Relaxed structures from a DFT study of a Si vacancy near the interface of SiO2 on 4H-SiC(11-20)

They can include metastable forms and reference structures, such as a clean host or a free molecule. Learned potentials proposed many of the starting structures, and made any amorphous part.

A periodic cell (C80H4O57Si105, charge -2, net moment 2 μB), relaxed in r2SCAN:
246
Lattice="10.6618 0 0 0 10.0772 0 0.455 0.5969 26.1351" pbc="T T T"
C 8.101 2.128 0.494
Si 2.812 0.165 0.612
C 2.827 2.096 0.583
C 10.128 7.199 0.561
C 6.442 9.518 0.604
Si 8.142 0.21 0.667
Si 4.581 5.206 0.729
C 4.576 7.094 0.657
Si 6.383 7.624 0.672
C 1.11 9.521 0.722
Si 1.018 2.667 0.787
Si 6.332 2.719 0.764
C 0.921 4.547 0.797
C 6.329 4.579 0.82
Si 9.906 5.448 0.803
Si 1.155 7.652 0.828
Si 9.027 2.734 2.129
Si 0.145 0.137 2.2
Si 5.461 0.141 2.155
Si 3.705 2.676 2.185
C 3.687 4.559 2.245
Si 3.714 7.71 2.247
C 3.683 9.619 2.192
C 9.025 9.841 2.191
C 5.468 2.031 2.259
C 0.133 2.052 2.264
C 9.027 4.625 2.281
Si 1.902 5.174 2.287
Si 7.255 5.214 2.321
C 1.98 7.04 2.347
C 7.08 7.031 2.251
Si 2.799 0.157 3.74
Si 8.138 0.163 3.738
C 2.8 2.052 3.742
C 8.131 2.08 3.728
C 6.358 9.608 3.73
Si 1.015 2.679 3.787
Si 6.356 2.673 3.785
C 1.02 4.548 3.821
C 6.342 4.552 3.83
Si 4.579 5.203 3.784
Si 9.905 5.24 3.816
C 4.595 7.101 3.797
Si 0.994 7.698 3.797
Si 6.383 7.723 3.777
C 1.031 9.599 3.762
C 9.984 7.04 3.941
Si 0.129 0.154 5.289
Si 5.465 0.157 5.279
C 0.127 2.049 5.328
C 5.461 2.049 5.325
Si 3.684 2.679 5.287
Si 9.012 2.685 5.286
C 3.683 4.567 5.326
C 9.008 4.557 5.347
Si 1.904 5.208 5.326
Si 7.244 5.198 5.334
C 7.248 7.092 5.333
Si 3.69 7.718 5.314
Si 9.035 7.71 5.29
C 3.689 9.609 5.299
C 9.012 9.612 5.302
C 1.933 7.099 5.355
Si 2.792 0.16 6.828
Si 8.129 0.159 6.829
C 2.79 2.056 6.84
C 8.122 2.052 6.849
Si 6.36 7.715 6.845
C 6.349 9.606 6.841
Si 1.011 2.683 6.852
Si 6.348 2.678 6.852
C 1.016 4.571 6.877
C 6.347 4.566 6.88
Si 4.575 5.2 6.851
Si 9.9 5.213 6.853
C 4.585 7.094 6.86
C 9.899 7.104 6.898
Si 1.014 7.714 6.855
C 1.015 9.608 6.853
C 5.453 2.055 8.404
C 10.783 2.059 8.412
Si 3.675 2.679 8.371
Si 9.007 2.683 8.381
C 3.683 4.567 8.4
C 9.016 4.57 8.405
Si 1.907 5.202 8.397
Si 7.242 5.201 8.396
C 1.913 7.098 8.409
C 7.245 7.096 8.401
Si 3.688 7.716 8.374
Si 9.021 7.722 8.4
C 3.679 9.606 8.384
C 9.008 9.612 8.393
Si 5.457 10.237 8.372
Si 10.786 10.24 8.382
C 2.781 2.052 9.914
C 8.113 2.059 9.936
Si 1.007 2.684 9.946
Si 6.338 2.68 9.938
C 6.353 4.569 9.947
Si 4.577 5.197 9.926
Si 9.909 5.203 9.924
C 4.584 7.091 9.914
C 9.916 7.098 9.948
Si 1.025 7.722 9.931
Si 6.36 7.72 9.917
C 1.007 9.615 9.94
C 6.34 9.611 9.929
Si 2.785 10.235 9.914
Si 8.118 10.241 9.917
C 1.023 4.571 9.953
Si 3.661 2.674 11.438
Si 3.697 7.707 11.433
C 5.437 2.061 11.494
C 10.766 2.075 11.522
Si 8.995 2.686 11.465
C 3.689 4.556 11.473
C 9.028 4.574 11.47
Si 1.922 5.204 11.479
Si 7.25 5.202 11.468
C 1.923 7.099 11.473
C 7.273 7.099 11.457
Si 9.045 7.73 11.469
C 3.671 9.598 11.466
C 9 9.617 11.467
Si 5.437 10.245 11.457
Si 10.776 10.252 11.475
C 2.728 2.03 12.927
C 4.643 7.031 12.913
C 8.076 2.043 13.008
Si 6.322 2.683 13.044
C 6.371 4.566 13.032
Si 4.59 5.154 13.01
Si 9.942 5.226 12.977
C 9.947 7.109 13.022
Si 1.067 7.738 13.017
Si 6.377 7.734 12.959
C 0.992 9.615 13.021
C 6.298 9.625 12.999
Si 2.759 10.227 12.994
Si 8.078 10.223 12.994
Si 1.01 2.719 13.066
C 1.074 4.617 13.062
Si 3.559 2.59 14.447
Si 3.851 7.676 14.407
Si 8.966 2.727 14.451
C 9.029 4.608 14.491
Si 7.278 5.296 14.504
C 2.068 7.202 14.543
C 7.255 7.157 14.511
Si 9.014 7.699 14.539
C 3.714 9.517 14.49
C 8.98 9.555 14.481
Si 10.691 10.212 14.52
C 5.347 2.035 14.577
C 10.711 2.033 14.597
C 3.717 4.494 14.602
Si 1.984 5.321 14.606
Si 5.441 10.217 14.586
H 8.491 9.933 15.386
H 2.865 2.079 15.645
O 4.751 7.26 15.748
O 0.953 5.055 15.839
O 3.052 9.473 15.82
O 6.19 9.463 15.847
O 5.462 2.69 15.894
O 6.43 5.002 15.872
Si 10.006 5.313 15.924
O 9.691 6.922 15.871
O 0.554 9.462 15.877
O 8.442 2.339 15.978
O 0.33 2.429 16.007
Si 4.98 4.283 16.001
Si 6.289 7.815 15.979
Si 1.777 8.4 15.969
Si 9.676 2.806 16.955
O 9.593 4.426 17.231
O 4.353 4.626 17.436
O 6.94 7.48 17.43
O 1.651 7.593 17.353
O 9.679 2.072 18.356
Si 7.173 8.137 18.91
O 8.607 8.909 18.932
Si 4.556 4.309 19.002
Si 1.731 7.817 18.951
O 5.863 9.07 19.124
O 3.308 8.084 19.193
O 3.979 2.855 19.306
O 0.627 8.948 19.32
O 6.126 4.331 19.356
O 3.746 10.471 19.611
Si 4.418 9.05 19.848
Si 9.323 2.131 19.932
O 3.764 5.377 19.89
O 1.413 6.511 19.86
Si 9.829 9.226 19.98
O 7.219 7.1 20.135
O 7.772 2.474 20.16
Si 3.312 1.766 20.267
O 1.716 1.991 20.265
O 9.691 0.673 20.468
O 10.188 3.225 20.735
Si 6.879 3.717 20.66
Si 2.487 5.736 20.813
Si 1.008 2.991 21.328
O 7.757 4.888 21.316
O 9.705 8.385 21.331
O 1.777 4.412 21.38
O 4.608 8.664 21.396
Si 7.199 6.375 21.591
O 5.798 3.271 21.744
O 3.736 1.795 21.815
O 3.042 6.641 22.035
O 5.67 6.372 22.129
Si 4.442 7.397 22.398
Si 5.016 2.23 22.694
O 8.126 7.035 22.723
O 1.034 2.321 22.798
Si 9.004 8.397 22.796
O 5.922 0.954 22.99
O 7.983 9.617 23.048
Si 7.231 0.681 23.926
O 8.079 2.068 23.904
O 4.492 7.942 23.9
O 10.173 8.387 23.884
O 4.536 2.942 24.037
O 10.042 3.786 24.007
Si 0.859 3.164 24.181
O 2.233 4.043 24.329
O 7.583 4.588 24.412
Si 8.649 3.341 24.751
Si 3.637 3.693 25.142
Si 4.02 8.385 25.386
Si 10.324 8.98 25.406
O 9.143 10.138 25.449
O 6.495 10.456 25.362
O 4.321 5.12 25.533
Si 7.772 5.787 25.53
O 7.464 7.408 25.462
O 0.96 10.03 25.515
O 3.926 10.028 25.472
O 0.752 2.498 25.646
H 6.002 2.862 25.749
O 9.362 5.572 25.724
O 2.551 7.772 25.664
H 1.897 5.551 26.062

A periodic cell (C80H4O57Si105, charge -1, net moment 1 μB), relaxed in r2SCAN:
246
Lattice="10.6618 0 0 0 10.0772 0 0.455 0.5969 26.1351" pbc="T T T"
Si 2.815 0.183 0.627
C 2.796 2.108 0.59
C 8.086 2.087 0.563
Si 6.446 7.407 0.584
Si 4.539 5.179 0.698
C 4.554 7.066 0.664
C 6.464 9.411 0.678
Si 8.136 0.147 0.778
Si 0.983 2.69 0.777
Si 6.303 2.718 0.784
C 0.859 4.596 0.774
C 6.286 4.584 0.797
Si 9.829 5.467 0.827
C 1.103 9.559 0.774
C 10.009 7.359 0.943
Si 1.197 7.72 0.921
Si 8.958 2.812 2.136
Si 5.472 0.106 2.17
Si 0.148 0.215 2.239
Si 3.687 2.68 2.185
C 3.651 4.557 2.23
Si 7.12 5.588 2.234
C 3.684 9.625 2.198
C 5.444 2.014 2.263
C 0.077 2.116 2.267
C 8.907 4.756 2.257
Si 1.886 5.194 2.274
Si 3.746 7.716 2.254
C 9.493 7.981 2.277
C 9.11 9.5 2.261
C 1.998 7.062 2.385
C 9.885 7.262 3.634
Si 2.815 0.193 3.748
Si 8.144 0.151 3.737
C 2.776 2.085 3.739
C 8.123 2.079 3.697
Si 9.854 5.31 3.745
C 6.385 9.555 3.711
Si 0.99 2.726 3.79
Si 6.34 2.714 3.756
C 0.971 4.613 3.804
C 6.316 4.609 3.782
Si 4.549 5.2 3.779
C 4.582 7.095 3.8
Si 6.412 7.606 3.778
Si 1.047 7.77 3.816
C 1.049 9.655 3.775
Si 0.137 0.197 5.306
Si 5.482 0.152 5.26
C 0.119 2.087 5.325
C 5.46 2.062 5.303
Si 3.679 2.695 5.285
Si 9.007 2.717 5.262
C 3.655 4.582 5.32
C 9.005 4.618 5.297
Si 1.887 5.228 5.326
Si 7.218 5.221 5.312
Si 3.694 7.736 5.304
Si 9.008 7.773 5.264
C 3.696 9.626 5.292
C 9.017 9.653 5.306
C 1.905 7.122 5.352
C 7.261 7.109 5.378
Si 2.802 0.182 6.83
Si 8.124 0.194 6.832
C 2.788 2.075 6.834
C 8.121 2.091 6.826
Si 6.338 2.697 6.839
Si 4.565 5.218 6.843
Si 9.894 5.23 6.834
C 4.578 7.114 6.848
C 9.909 7.126 6.814
C 6.353 9.63 6.836
Si 1.01 2.706 6.856
C 1.006 4.593 6.868
C 6.338 4.584 6.861
Si 1.019 7.747 6.861
Si 6.357 7.742 6.856
C 1.02 9.636 6.852
C 5.453 2.075 8.392
C 10.782 2.082 8.405
Si 3.675 2.698 8.37
Si 9.006 2.709 8.371
C 3.68 4.587 8.392
C 9.012 4.597 8.381
Si 1.905 5.222 8.395
Si 7.233 5.222 8.386
C 1.911 7.119 8.4
C 7.243 7.116 8.4
Si 3.69 7.736 8.373
Si 9.015 7.744 8.363
C 3.682 9.625 8.38
C 9.011 9.635 8.377
Si 5.458 10.259 8.37
Si 10.788 10.265 8.386
C 2.783 2.071 9.907
C 8.116 2.079 9.92
Si 1.008 2.703 9.946
Si 6.338 2.699 9.931
C 1.022 4.59 9.944
C 6.353 4.587 9.935
Si 4.577 5.215 9.923
Si 9.908 5.223 9.91
C 4.585 7.11 9.907
C 9.917 7.119 9.909
Si 1.027 7.743 9.928
Si 6.362 7.739 9.92
C 1.009 9.635 9.935
C 6.342 9.63 9.921
Si 2.789 10.254 9.915
Si 8.12 10.259 9.912
Si 3.664 2.69 11.435
Si 3.7 7.723 11.432
C 5.441 2.078 11.484
C 10.769 2.092 11.515
Si 8.998 2.703 11.457
C 3.691 4.573 11.467
C 9.03 4.592 11.454
Si 1.924 5.221 11.476
Si 7.251 5.218 11.462
C 1.924 7.116 11.464
C 7.275 7.116 11.453
Si 9.046 7.747 11.451
C 3.675 9.614 11.461
C 9.004 9.634 11.455
Si 5.44 10.262 11.456
Si 10.78 10.269 11.475
C 2.732 2.045 12.921
C 4.645 7.046 12.91
C 8.081 2.058 12.995
Si 6.327 2.698 13.038
C 6.374 4.581 13.025
Si 4.593 5.169 13.009
Si 9.945 5.241 12.968
C 9.951 7.124 13.002
Si 6.381 7.748 12.96
Si 1.071 7.753 13.014
C 0.996 9.63 13.016
C 6.303 9.639 12.994
Si 2.763 10.242 12.994
Si 8.082 10.237 12.987
Si 1.014 2.735 13.064
C 1.077 4.632 13.055
Si 3.564 2.602 14.445
Si 8.969 2.74 14.442
Si 3.858 7.689 14.411
C 9.033 4.62 14.481
Si 7.281 5.31 14.502
C 2.073 7.215 14.541
C 7.26 7.17 14.509
Si 9.019 7.711 14.528
C 3.719 9.53 14.49
C 8.986 9.567 14.471
Si 10.696 10.225 14.518
C 5.353 2.047 14.569
C 10.714 2.045 14.591
C 3.722 4.506 14.602
Si 1.988 5.334 14.605
Si 5.448 10.229 14.585
H 8.492 9.943 15.375
H 2.87 2.087 15.641
O 0.957 5.061 15.835
O 4.763 7.275 15.751
O 3.057 9.486 15.819
O 6.199 9.477 15.846
O 5.473 2.697 15.885
O 6.432 5.015 15.869
Si 10.011 5.32 15.918
O 9.702 6.932 15.854
O 0.557 9.472 15.874
O 8.441 2.349 15.965
O 0.329 2.438 16.002
Si 4.988 4.287 16.002
Si 6.303 7.83 15.985
Si 1.781 8.412 15.971
Si 9.672 2.81 16.948
O 9.593 4.432 17.223
O 4.368 4.597 17.449
O 6.973 7.498 17.433
O 1.664 7.606 17.357
O 9.664 2.062 18.343
Si 7.202 8.084 18.944
Si 4.566 4.249 19.008
Si 1.769 7.774 18.959
O 8.657 8.807 19.052
O 3.35 8.029 19.198
O 5.908 9.036 19.176
O 3.938 2.819 19.323
O 6.134 4.221 19.364
O 0.676 8.894 19.389
O 3.774 10.424 19.612
O 1.454 6.444 19.838
Si 9.336 2.093 19.923
O 3.82 5.335 19.917
Si 4.447 9.004 19.864
O 7.195 6.999 20.132
Si 9.891 9.181 20.066
O 7.784 2.391 20.194
Si 3.308 1.703 20.278
O 1.711 1.909 20.293
O 9.734 0.648 20.468
O 10.198 3.202 20.716
Si 6.876 3.625 20.679
Si 2.517 5.677 20.807
Si 1.008 2.946 21.319
O 1.809 4.348 21.371
O 7.729 4.804 21.35
O 4.61 8.622 21.419
O 9.843 8.43 21.484
Si 7.206 6.306 21.6
O 3.731 1.71 21.832
O 5.806 3.164 21.771
O 3.053 6.58 22.041
O 5.702 6.363 22.209
Si 4.436 7.356 22.417
Si 5.003 2.145 22.718
O 8.22 6.939 22.673
O 0.99 2.294 22.806
Si 9.038 8.31 22.884
O 5.898 0.866 23.069
O 8.003 9.519 23.145
O 4.387 7.911 23.919
Si 7.21 0.582 23.985
O 8.071 1.963 23.964
O 4.505 2.888 24.047
O 10.012 3.755 24.079
O 10.128 8.236 24.09
Si 0.834 3.129 24.186
O 2.196 4.02 24.333
O 7.598 4.492 24.455
Si 8.63 3.241 24.788
Si 3.609 3.672 25.127
O 7.238 7.326 25.168
Si 3.976 8.364 25.407
O 6.509 10.326 25.436
O 4.261 5.112 25.505
Si 7.716 5.777 25.472
Si 10.291 9.015 25.499
O 3.879 10.01 25.487
O 9.144 10.153 25.521
O 0.964 9.986 25.556
O 0.744 2.462 25.658
O 9.343 5.793 25.667
O 2.463 7.782 25.721
H 6.014 2.812 25.757
H 1.833 5.58 26.029

A periodic cell (C80H4O57Si105), relaxed in r2SCAN:
246
Lattice="10.6618 0 0 0 10.0772 0 0.455 0.5969 26.1351" pbc="T T T"
Si 2.787 0.177 0.62
C 2.787 2.102 0.583
C 8.078 2.064 0.565
C 4.493 7.048 0.648
C 6.267 4.528 0.74
Si 4.509 5.16 0.676
Si 6.33 7.406 0.676
C 6.455 9.377 0.713
Si 8.126 0.132 0.804
Si 0.977 2.686 0.769
Si 6.292 2.666 0.751
C 0.859 4.597 0.774
Si 9.83 5.447 0.832
C 1.071 9.55 0.781
Si 1.142 7.717 0.935
C 9.916 7.353 0.985
Si 8.971 2.781 2.136
Si 5.451 0.12 2.178
Si 3.674 2.679 2.178
C 3.649 4.56 2.222
Si 7.117 5.358 2.181
Si 3.711 7.725 2.238
C 3.67 9.63 2.19
Si 0.143 0.215 2.251
C 5.437 2.019 2.252
C 0.084 2.112 2.267
C 8.919 4.713 2.256
Si 1.879 5.196 2.273
C 9.442 7.987 2.335
C 9.107 9.504 2.289
C 1.976 7.064 2.385
Si 2.811 0.205 3.75
C 2.776 2.096 3.736
C 8.127 2.096 3.702
Si 6.344 2.711 3.748
C 9.893 7.269 3.653
C 6.376 9.626 3.73
Si 8.154 0.184 3.752
Si 0.99 2.732 3.791
C 0.972 4.62 3.801
C 6.323 4.634 3.762
Si 4.549 5.224 3.761
Si 9.859 5.314 3.754
C 4.615 7.121 3.758
Si 1.048 7.781 3.825
Si 6.393 7.76 3.812
C 1.05 9.664 3.779
Si 0.143 0.212 5.314
Si 5.479 0.196 5.283
C 0.123 2.101 5.324
C 5.463 2.1 5.298
Si 3.678 2.718 5.282
Si 9.014 2.732 5.273
C 3.668 4.607 5.303
C 9.009 4.632 5.297
Si 1.894 5.243 5.324
Si 7.232 5.242 5.304
C 1.928 7.137 5.345
C 7.275 7.131 5.317
Si 3.711 7.76 5.301
Si 9.035 7.79 5.272
C 3.704 9.648 5.288
C 9.022 9.669 5.311
Si 2.808 0.201 6.834
Si 8.134 0.214 6.841
C 2.797 2.095 6.828
C 8.127 2.109 6.826
Si 6.348 2.722 6.842
C 6.349 4.61 6.843
Si 4.574 5.238 6.839
Si 9.905 5.245 6.838
C 4.594 7.134 6.833
C 9.922 7.141 6.813
Si 6.368 7.765 6.84
C 6.361 9.652 6.831
Si 1.018 2.723 6.859
C 1.017 4.61 6.861
Si 1.036 7.764 6.863
C 1.029 9.652 6.851
Si 5.468 0.201 8.376
Si 10.799 0.205 8.391
C 5.463 2.095 8.385
C 10.792 2.099 8.402
Si 3.684 2.717 8.37
Si 9.016 2.725 8.377
C 3.691 4.606 8.382
C 9.022 4.614 8.377
Si 1.915 5.239 8.396
Si 7.246 5.24 8.381
C 1.924 7.135 8.394
C 7.256 7.136 8.376
Si 3.702 7.755 8.371
Si 9.031 7.762 8.366
C 3.693 9.644 8.374
C 9.022 9.652 8.377
C 2.794 2.087 9.902
C 8.126 2.095 9.918
Si 1.019 2.719 9.949
Si 6.349 2.716 9.932
C 1.033 4.607 9.939
C 6.364 4.605 9.925
Si 4.588 5.232 9.921
Si 9.92 5.239 9.913
C 4.597 7.126 9.897
C 9.928 7.135 9.906
Si 1.038 7.759 9.929
Si 6.373 7.757 9.913
C 6.353 9.647 9.917
C 1.02 9.651 9.932
Si 2.799 10.271 9.917
Si 8.131 10.276 9.916
Si 3.675 2.706 11.436
C 7.286 7.131 11.441
Si 3.711 7.739 11.431
C 5.452 2.093 11.479
C 10.78 2.107 11.512
Si 9.01 2.718 11.46
C 3.702 4.589 11.461
C 9.04 4.607 11.45
Si 1.935 5.236 11.477
Si 7.262 5.234 11.46
C 1.935 7.131 11.46
Si 9.057 7.762 11.453
C 3.686 9.629 11.457
C 9.014 9.649 11.454
Si 5.451 10.278 11.458
Si 10.79 10.285 11.478
C 2.744 2.059 12.918
C 4.656 7.06 12.904
C 8.093 2.072 12.994
Si 6.339 2.711 13.038
C 6.385 4.595 13.019
Si 4.604 5.183 13.009
Si 9.956 5.255 12.97
C 9.96 7.138 13
Si 1.081 7.767 13.014
Si 6.391 7.762 12.957
C 1.006 9.644 13.015
C 6.313 9.653 12.992
Si 2.774 10.256 12.996
Si 8.092 10.251 12.989
Si 1.026 2.749 13.066
C 1.088 4.646 13.051
Si 3.576 2.614 14.444
Si 8.981 2.753 14.445
Si 3.866 7.701 14.408
C 9.043 4.632 14.48
Si 7.293 5.322 14.5
C 2.082 7.228 14.538
C 7.269 7.182 14.506
Si 9.028 7.723 14.53
C 3.729 9.543 14.49
C 8.996 9.58 14.471
Si 10.706 10.238 14.52
C 5.366 2.058 14.568
C 10.727 2.058 14.592
C 3.733 4.519 14.6
Si 1.999 5.347 14.605
Si 5.459 10.239 14.589
H 8.502 9.956 15.375
H 2.879 2.097 15.637
O 4.769 7.281 15.745
O 0.967 5.072 15.833
O 3.067 9.496 15.818
O 6.209 9.482 15.847
O 5.483 2.708 15.883
O 6.442 5.026 15.865
Si 10.021 5.33 15.921
O 9.71 6.942 15.854
O 0.567 9.484 15.874
O 0.341 2.448 16.002
O 8.452 2.359 15.965
Si 4.998 4.298 16.002
Si 6.308 7.834 15.986
Si 1.791 8.424 15.971
Si 9.683 2.817 16.95
O 9.604 4.439 17.225
O 6.966 7.488 17.437
O 1.669 7.614 17.354
O 4.382 4.6 17.453
O 9.677 2.062 18.343
Si 4.572 4.222 19.005
Si 1.765 7.739 18.959
Si 7.193 8.068 18.951
O 8.651 8.783 19.056
O 3.348 7.975 19.218
O 5.898 9.019 19.183
O 3.958 2.777 19.293
O 6.136 4.2 19.379
O 0.671 8.846 19.419
O 3.737 10.381 19.6
O 1.446 6.39 19.81
Si 9.343 2.069 19.921
O 3.818 5.283 19.938
Si 4.433 8.975 19.863
Si 9.88 9.15 20.072
O 7.792 2.369 20.196
O 7.185 6.996 20.158
Si 3.306 1.678 20.25
O 1.711 1.902 20.275
O 9.74 0.621 20.464
O 10.193 3.172 20.736
Si 6.883 3.599 20.685
Si 2.504 5.643 20.798
Si 1.011 2.92 21.317
O 1.799 4.326 21.393
O 7.72 4.789 21.366
O 4.604 8.608 21.425
O 9.796 8.398 21.495
Si 7.182 6.285 21.614
O 3.733 1.688 21.807
O 5.835 3.116 21.791
O 3.024 6.567 22.027
O 5.675 6.337 22.224
Si 4.407 7.334 22.404
Si 4.99 2.112 22.711
O 8.167 6.913 22.733
O 1.006 2.255 22.805
Si 9.006 8.282 22.896
O 5.846 0.82 23.117
O 7.966 9.483 23.174
O 4.346 7.878 23.919
O 8.018 1.926 23.985
O 4.481 2.869 24.033
Si 7.169 10.615 24.009
O 9.995 3.699 24.055
O 10.091 8.212 24.112
Si 0.825 3.095 24.172
O 2.171 4.012 24.335
O 7.601 4.473 24.43
Si 8.618 3.202 24.77
Si 3.588 3.655 25.105
O 7.332 7.34 25.351
Si 3.91 8.352 25.385
O 4.247 5.095 25.487
Si 7.741 5.739 25.453
Si 10.242 9.002 25.512
O 3.835 9.995 25.479
O 9.108 10.149 25.535
O 6.484 10.252 25.474
O 0.921 9.967 25.571
O 0.734 2.451 25.66
H 6.004 2.744 25.731
O 9.36 5.734 25.666
O 2.402 7.772 25.73
H 1.826 5.578 26.024

A periodic cell (C80H4O57Si105, charge -1, net moment 3 μB), relaxed in r2SCAN:
246
Lattice="10.6618 0 0 0 10.0772 0 0.455 0.5969 26.1351" pbc="T T T"
C 8.099 2.131 0.5
Si 2.811 0.169 0.614
C 2.824 2.095 0.582
C 4.561 7.093 0.646
C 10.126 7.201 0.611
C 6.43 9.524 0.6
Si 8.129 0.216 0.689
Si 4.577 5.203 0.72
Si 6.363 7.631 0.654
C 1.1 9.525 0.736
Si 1.016 2.659 0.778
Si 6.329 2.723 0.76
C 0.916 4.55 0.793
C 6.329 4.585 0.812
Si 9.894 5.409 0.825
Si 1.187 7.67 0.86
Si 9.021 2.721 2.133
Si 0.131 0.148 2.209
Si 5.458 0.148 2.154
Si 3.704 2.676 2.183
C 3.688 4.56 2.24
C 7.077 7.04 2.233
Si 3.729 7.714 2.244
C 3.682 9.621 2.189
C 9.02 9.817 2.199
C 5.466 2.036 2.256
C 0.131 2.057 2.263
C 9.017 4.623 2.287
Si 1.909 5.17 2.286
Si 7.241 5.216 2.314
C 1.996 7.039 2.357
Si 2.805 0.164 3.741
Si 8.135 0.17 3.737
C 2.802 2.055 3.74
C 8.13 2.083 3.728
C 6.356 9.616 3.727
Si 1.019 2.675 3.788
Si 6.353 2.675 3.784
C 1.026 4.548 3.819
C 6.343 4.557 3.824
Si 4.58 5.203 3.782
Si 9.913 5.202 3.814
C 4.602 7.102 3.79
Si 1.042 7.718 3.802
Si 6.382 7.736 3.771
C 1.034 9.606 3.759
C 10.014 7.034 3.94
Si 0.133 0.159 5.296
Si 5.467 0.163 5.281
C 0.13 2.051 5.325
C 5.463 2.053 5.322
Si 3.687 2.68 5.289
Si 9.014 2.682 5.29
C 3.687 4.57 5.322
C 9.014 4.561 5.343
Si 1.912 5.203 5.333
Si 7.244 5.2 5.332
C 7.251 7.098 5.319
Si 3.7 7.723 5.313
Si 9.02 7.732 5.303
C 3.691 9.611 5.295
C 9.014 9.619 5.297
C 1.934 7.098 5.353
Si 2.797 0.163 6.831
Si 8.13 0.165 6.833
C 2.795 2.058 6.837
C 8.126 2.057 6.844
Si 6.362 7.721 6.844
C 6.352 9.61 6.836
Si 1.016 2.683 6.857
Si 6.35 2.681 6.853
C 1.021 4.572 6.874
C 6.353 4.57 6.873
Si 4.579 5.202 6.852
Si 9.907 5.207 6.858
C 4.588 7.097 6.852
C 9.908 7.104 6.871
Si 1.025 7.721 6.861
C 1.02 9.611 6.85
C 5.458 2.059 8.399
C 10.788 2.061 8.409
Si 3.68 2.681 8.373
Si 9.012 2.685 8.383
C 3.689 4.57 8.396
C 9.021 4.573 8.4
Si 1.913 5.203 8.401
Si 7.246 5.204 8.396
C 1.918 7.1 8.403
C 7.25 7.099 8.39
Si 3.694 7.72 8.376
Si 9.024 7.726 8.392
C 3.684 9.609 8.38
C 9.013 9.614 8.385
Si 5.461 10.241 8.374
Si 10.79 10.244 8.386
C 2.787 2.054 9.91
C 8.119 2.062 9.931
Si 1.012 2.686 9.949
Si 6.343 2.683 9.939
C 1.028 4.574 9.949
C 6.359 4.572 9.941
Si 4.583 5.2 9.927
Si 9.915 5.205 9.924
C 4.589 7.094 9.908
C 9.922 7.101 9.933
Si 1.031 7.726 9.932
Si 6.365 7.724 9.916
C 1.012 9.618 9.936
C 6.345 9.614 9.924
Si 2.791 10.239 9.916
Si 8.123 10.244 9.917
Si 3.667 2.676 11.438
Si 3.703 7.71 11.432
C 5.443 2.064 11.489
C 10.772 2.078 11.518
Si 9.001 2.689 11.465
C 3.695 4.559 11.469
C 9.033 4.576 11.464
Si 1.928 5.207 11.48
Si 7.256 5.204 11.467
C 1.928 7.101 11.467
C 7.278 7.102 11.45
Si 9.049 7.732 11.464
C 3.677 9.6 11.462
C 9.005 9.62 11.461
Si 5.442 10.248 11.458
Si 10.782 10.255 11.476
C 2.734 2.033 12.923
C 4.648 7.034 12.909
C 8.082 2.046 13.003
Si 6.329 2.686 13.043
C 6.377 4.569 13.027
Si 4.596 5.157 13.009
Si 9.948 5.229 12.975
C 9.952 7.112 13.013
Si 1.072 7.741 13.015
Si 6.383 7.737 12.958
C 0.997 9.618 13.017
C 6.304 9.628 12.995
Si 2.764 10.23 12.994
Si 8.083 10.226 12.992
Si 1.016 2.722 13.067
C 1.08 4.62 13.057
Si 3.565 2.592 14.446
Si 8.971 2.73 14.449
Si 3.856 7.678 14.405
C 9.035 4.61 14.487
Si 7.284 5.299 14.503
C 2.073 7.205 14.54
C 7.26 7.159 14.507
Si 9.019 7.702 14.534
C 3.719 9.52 14.488
C 8.986 9.557 14.475
Si 10.696 10.216 14.518
C 5.353 2.038 14.574
C 10.716 2.035 14.594
C 3.722 4.496 14.598
Si 1.989 5.324 14.605
Si 5.447 10.22 14.586
H 8.495 9.935 15.38
H 2.868 2.08 15.642
O 4.758 7.261 15.744
O 0.958 5.054 15.836
O 3.057 9.475 15.817
O 6.197 9.465 15.844
O 5.466 2.693 15.891
O 6.434 5.005 15.868
Si 10.012 5.314 15.922
O 9.699 6.924 15.863
O 0.559 9.465 15.873
O 8.445 2.341 15.972
O 0.332 2.429 16.005
Si 4.985 4.286 15.998
Si 6.295 7.817 15.978
Si 1.78 8.403 15.967
Si 9.677 2.806 16.952
O 9.596 4.427 17.228
O 4.354 4.627 17.433
O 6.947 7.481 17.43
O 1.651 7.598 17.352
O 9.673 2.069 18.353
Si 7.173 8.13 18.914
Si 4.554 4.301 18.996
Si 1.731 7.808 18.95
O 8.612 8.892 18.956
O 5.864 9.065 19.128
O 3.309 8.068 19.198
O 3.975 2.846 19.299
O 0.631 8.939 19.337
O 6.123 4.323 19.354
O 3.739 10.46 19.609
O 1.408 6.496 19.849
Si 4.417 9.042 19.845
Si 9.317 2.124 19.927
O 3.764 5.363 19.894
Si 9.835 9.22 19.995
O 7.209 7.092 20.141
O 7.766 2.462 20.164
Si 3.304 1.758 20.255
O 1.709 1.985 20.259
O 9.69 0.67 20.472
O 10.179 3.22 20.735
Si 6.875 3.708 20.656
Si 2.48 5.724 20.804
Si 1.001 2.986 21.318
O 7.749 4.877 21.323
O 1.771 4.404 21.385
O 9.725 8.396 21.365
O 4.606 8.658 21.398
Si 7.19 6.364 21.591
O 5.794 3.266 21.745
O 3.724 1.79 21.808
O 3.031 6.631 22.03
O 5.666 6.367 22.147
Si 4.429 7.386 22.387
Si 5.005 2.223 22.679
O 8.123 7.021 22.727
O 1.023 2.316 22.796
Si 8.999 8.378 22.81
O 5.912 0.944 22.981
O 7.99 9.604 23.084
Si 7.212 0.679 23.919
O 8.076 2.056 23.909
O 4.456 7.928 23.897
O 10.151 8.337 23.935
O 4.531 2.925 24.036
O 10.041 3.789 24.026
Si 0.856 3.156 24.173
O 2.226 4.041 24.336
O 7.591 4.586 24.417
Si 8.644 3.33 24.745
Si 3.636 3.686 25.131
Si 3.995 8.377 25.374
Si 10.306 9.006 25.408
O 6.484 10.466 25.363
O 4.317 5.113 25.53
Si 7.769 5.795 25.517
O 7.455 7.416 25.452
O 0.968 10.002 25.522
O 3.899 10.018 25.471
O 9.144 10.147 25.476
O 0.754 2.482 25.641
H 6.004 2.868 25.741
O 9.368 5.617 25.717
O 2.516 7.766 25.675
H 1.886 5.551 26.054
